Relaxed point defects in CdGa2O4 (Fd-3m)

Each is one defect in a periodic cell, named by the atoms that it adds and removes. Nearby atoms may have rearranged, and its site needn't be the most stable one. Unless it was free, the lattice is the bulk crystal's, which may come from another functional.

One O vacancy (Cd12Ga24O47), relaxed in r2SCAN:
83
Lattice="8.6134 4.3067 -4.3067 -12.9201 -12.9201 0 -4.3067 8.6134 -4.3067" pbc="T T T"
Cd -3.241 5.36 -7.533
Cd 1.081 9.667 -7.548
Cd -7.223 1.398 -7.223
O 4.438 8.741 -6.652
O -6.629 -2.335 -6.629
O -4.128 0.13 -6.631
O -2.298 1.996 -6.628
O 0.143 4.455 -6.609
O 1.985 6.302 -6.605
Ga -8.608 -2.13 -6.492
Ga -10.724 0.015 -6.474
Ga -4.253 2.112 -6.507
O -4.542 4.074 -6.36
Ga 2.135 4.296 -6.432
Ga -0.036 6.442 -6.442
Ga -2.168 8.628 -6.417
O -10.593 -1.998 -6.339
O -8.717 -0.117 -6.337
O -2.033 6.616 -6.287
O -0.165 8.446 -6.302
Cd -5.411 -1.066 -5.411
Cd -1.063 3.212 -5.367
Cd 3.247 7.519 -5.37
O -6.311 -4.471 -4.475
O -8.764 -2.01 -4.487
O -0.156 -1.995 -4.453
O -10.609 -0.168 -4.471
O -1.996 -0.139 -4.471
O -4.542 2.257 -4.542
O 4.161 2.312 -4.463
O -6.36 4.074 -4.542
O -0.18 6.603 -4.457
O -4.414 -6.322 -4.414
O -14.95 -4.424 -4.411
O 2.312 4.153 -4.448
Ga -6.42 -6.471 -4.29
Ga -12.94 -4.322 -4.315
Ga -4.323 -4.309 -4.323
Ga -10.749 -2.171 -4.343
Ga -2.165 -2.121 -4.325
Ga -8.622 -0.015 -4.327
Ga 0.014 0.004 -4.3
Ga -6.507 2.112 -4.253
Ga 2.161 2.146 -4.289
Ga -4.329 4.282 -4.329
Ga 4.313 4.31 -4.292
Ga -2.185 6.483 -4.301
O -10.915 -4.159 -4.164
O -2.326 -4.115 -4.177
O -12.74 -2.324 -4.182
O -4.165 -2.284 -4.165
O -2.345 4.434 -4.176
O -4.18 6.266 -4.18
O -8.442 -6.619 -4.139
O -6.631 0.13 -4.128
O 2.01 0.154 -4.135
O -8.489 1.982 -4.127
O 0.168 1.995 -4.135
O 6.304 4.465 -4.148
Cd -11.851 -7.536 -3.221
Cd -7.527 -3.229 -3.237
Cd -3.246 1.094 -3.246
O -8.441 -8.46 -2.297
O -6.605 -6.609 -2.297
O -4.177 -4.115 -2.326
O -2.312 -2.285 -2.312
O 0.159 0.158 -2.309
O 2.01 2.005 -2.298
Ga -10.739 -4.317 -2.172
Ga -2.197 -4.239 -2.197
Ga -4.325 -2.121 -2.165
Ga -2.171 4.281 -2.171
Ga -8.595 -6.467 -2.146
Ga 0.017 2.143 -2.113
O -13.089 -8.778 -2.005
O -10.599 -6.302 -2.008
O -8.754 -4.461 -1.995
O -6.314 -1.995 -1.985
O -4.471 -0.139 -1.996
O -1.991 2.288 -1.991
Cd -9.687 -9.678 -1.062
Cd -5.368 -5.371 -1.073
Cd -1.067 -1.047 -1.067
